Relaxed structures: Fm-3m Pd(100) on Cmcm VB(010)

5 cells of Pd(100) on 4 of VB(010), with [031] along [001]; the film is strained by −1.6% and −4.1% in the plane and +4.2% along its normal. The learned potential PET-MAD placed the film on the substrate, for up to three pairs of terminations. DFT then relaxed up to 6 Å on each side of the interface, with the rest of the substrate held and the rest of the film rigid, and the same atoms of each slab alone.

The interface (B24Pd30V24), relaxed in r2SCAN+rVV10:
78
Lattice="5.9104 0 0 0 6.0616 0 0 0 35.84" pbc="T T F"
V 2.216 0 6.709
V 5.171 0 6.709
V 2.216 3.031 6.709
V 5.171 3.031 6.709
B 0.739 1.512 7.276
B 3.694 1.512 7.276
B 0.739 4.543 7.276
B 3.694 4.543 7.276
B 2.216 1.516 8.282
B 5.171 1.516 8.282
B 2.216 4.547 8.282
B 5.171 4.547 8.282
V 0.739 0 8.964
V 3.695 0 8.964
V 0.739 3.031 8.964
V 3.695 3.031 8.964
V 2.216 1.516 10.602
V 5.172 1.516 10.602
V 2.216 4.547 10.602
V 5.172 4.547 10.602
B 0.739 0 11.268
B 3.694 0 11.268
B 0.739 3.031 11.268
B 3.694 3.031 11.268
B 2.216 0 12.274
B 5.172 0 12.274
B 2.216 3.031 12.274
B 5.172 3.031 12.274
V 0.738 4.546 12.945
V 3.695 4.546 12.945
V 0.737 1.515 12.951
V 3.696 1.516 12.951
V 2.221 0.004 14.595
V 5.175 0.005 14.605
V 2.212 3.027 14.595
V 5.168 3.026 14.604
B 0.735 1.524 15.298
B 3.697 1.507 15.298
B 3.695 4.536 15.266
B 0.737 4.556 15.266
B 2.216 1.516 16.241
B 2.216 4.546 16.208
B 5.171 4.546 16.231
B 5.171 1.515 16.299
V 3.649 3.038 16.973
V 0.733 3.071 16.971
V 3.699 6.021 16.972
V 0.784 6.056 16.973
Pd 5.163 1.515 18.662
Pd 2.719 0.321 19.078
Pd 1.691 2.706 19.082
Pd 3.988 4.019 19.086
Pd 0.42 5.067 19.081
Pd 0.988 0.926 21.077
Pd 3.422 2.1 21.078
Pd 5.741 3.301 21.082
Pd 2.204 4.545 21.095
Pd 4.579 5.788 21.081
Pd 2.791 0.302 23.115
Pd 5.16 1.514 23.15
Pd 1.618 2.725 23.114
Pd 3.979 3.941 23.113
Pd 0.43 5.149 23.113
Pd 1.022 0.907 25.153
Pd 3.386 2.119 25.153
Pd 5.75 3.332 25.153
Pd 2.204 4.544 25.153
Pd 4.568 5.756 25.153
Pd 2.79 0.294 27.173
Pd 5.154 1.506 27.173
Pd 1.608 2.719 27.173
Pd 3.972 3.931 27.173
Pd 0.426 5.143 27.173
Pd 1.016 0.901 29.184
Pd 3.38 2.113 29.184
Pd 5.744 3.325 29.184
Pd 2.198 4.538 29.184
Pd 4.562 5.75 29.184

The strained slab of Fm-3m Pd(100) alone (Pd30), relaxed in r2SCAN+rVV10:
30
Lattice="5.9104 0 0 0 6.0616 0 0 0 24" pbc="T T F"
Pd 2.791 0.302 6.955
Pd 5.156 1.513 6.955
Pd 1.61 2.727 6.956
Pd 3.974 3.94 6.954
Pd 0.428 5.151 6.954
Pd 1.019 0.908 8.959
Pd 3.384 2.121 8.957
Pd 5.748 3.333 8.957
Pd 2.201 4.545 8.957
Pd 4.566 5.758 8.957
Pd 2.793 0.302 10.978
Pd 5.157 1.515 10.977
Pd 1.611 2.727 10.978
Pd 3.975 3.939 10.977
Pd 0.429 5.151 10.978
Pd 1.02 0.907 13.005
Pd 3.384 2.119 13.005
Pd 5.748 3.332 13.005
Pd 2.202 4.544 13.005
Pd 4.566 5.756 13.005
Pd 2.788 0.294 15.025
Pd 5.153 1.507 15.025
Pd 1.606 2.719 15.025
Pd 3.97 3.931 15.025
Pd 0.424 5.144 15.025
Pd 1.014 0.901 17.036
Pd 3.378 2.113 17.036
Pd 5.742 3.325 17.036
Pd 2.196 4.538 17.036
Pd 4.56 5.75 17.036

The interface (B24Pd30V24), relaxed in r2SCAN+rVV10:
78
Lattice="5.9104 0 0 0 6.0616 0 0 0 35.84" pbc="T T F"
B 2.22 3.029 6.693
B 5.175 3.029 6.693
B 2.22 6.059 6.693
B 5.175 6.059 6.693
V 0.741 1.515 7.043
V 3.696 1.515 7.043
V 0.741 4.546 7.043
V 3.696 4.546 7.043
V 2.217 3.03 8.8
V 5.172 3.03 8.8
V 2.217 6.061 8.8
V 5.172 6.061 8.8
B 0.739 1.514 9.423
B 3.694 1.514 9.423
B 0.739 4.545 9.423
B 3.694 4.545 9.423
B 2.216 1.515 10.452
B 5.171 1.515 10.452
B 2.216 4.546 10.452
B 5.171 4.546 10.452
V 0.739 0 11.126
V 3.694 0 11.126
V 0.739 3.031 11.126
V 3.694 3.031 11.126
V 2.213 1.516 12.755
V 5.176 1.514 12.755
V 2.213 4.546 12.759
V 5.175 4.546 12.759
B 0.739 3.037 13.441
B 3.695 3.039 13.421
B 0.739 6.054 13.441
B 3.693 6.053 13.422
B 2.214 3.037 14.458
B 5.175 3.036 14.459
B 2.213 6.056 14.459
B 5.175 6.055 14.459
V 0.739 1.515 15.127
V 3.694 1.515 15.057
V 3.694 4.546 15.12
V 0.739 4.546 15.186
V 2.254 0.004 16.753
V 5.172 0.038 16.755
V 2.217 2.992 16.754
V 5.135 3.027 16.752
B 3.694 1.516 17.145
B 0.739 1.515 17.34
B 3.694 4.546 17.331
B 0.739 4.546 17.627
Pd 1.229 0.304 19.046
Pd 0.245 2.723 19.047
Pd 2.5 4.046 19.044
Pd 4.885 5.042 19.044
Pd 3.692 1.513 19.117
Pd 5.461 0.915 21.148
Pd 1.923 2.111 21.148
Pd 4.275 3.327 21.14
Pd 3.109 5.76 21.14
Pd 0.737 4.544 21.153
Pd 1.329 0.3 23.177
Pd 3.692 1.513 23.196
Pd 0.144 2.725 23.177
Pd 2.511 3.937 23.175
Pd 4.873 5.15 23.175
Pd 5.465 0.906 25.212
Pd 1.918 2.118 25.212
Pd 4.282 3.33 25.212
Pd 0.736 4.543 25.212
Pd 3.1 5.755 25.212
Pd 1.322 0.293 27.232
Pd 3.687 1.505 27.232
Pd 0.14 2.717 27.232
Pd 2.505 3.93 27.232
Pd 4.869 5.142 27.232
Pd 5.458 0.899 29.244
Pd 1.912 2.112 29.244
Pd 4.276 3.324 29.244
Pd 0.73 4.536 29.244
Pd 3.094 5.749 29.244
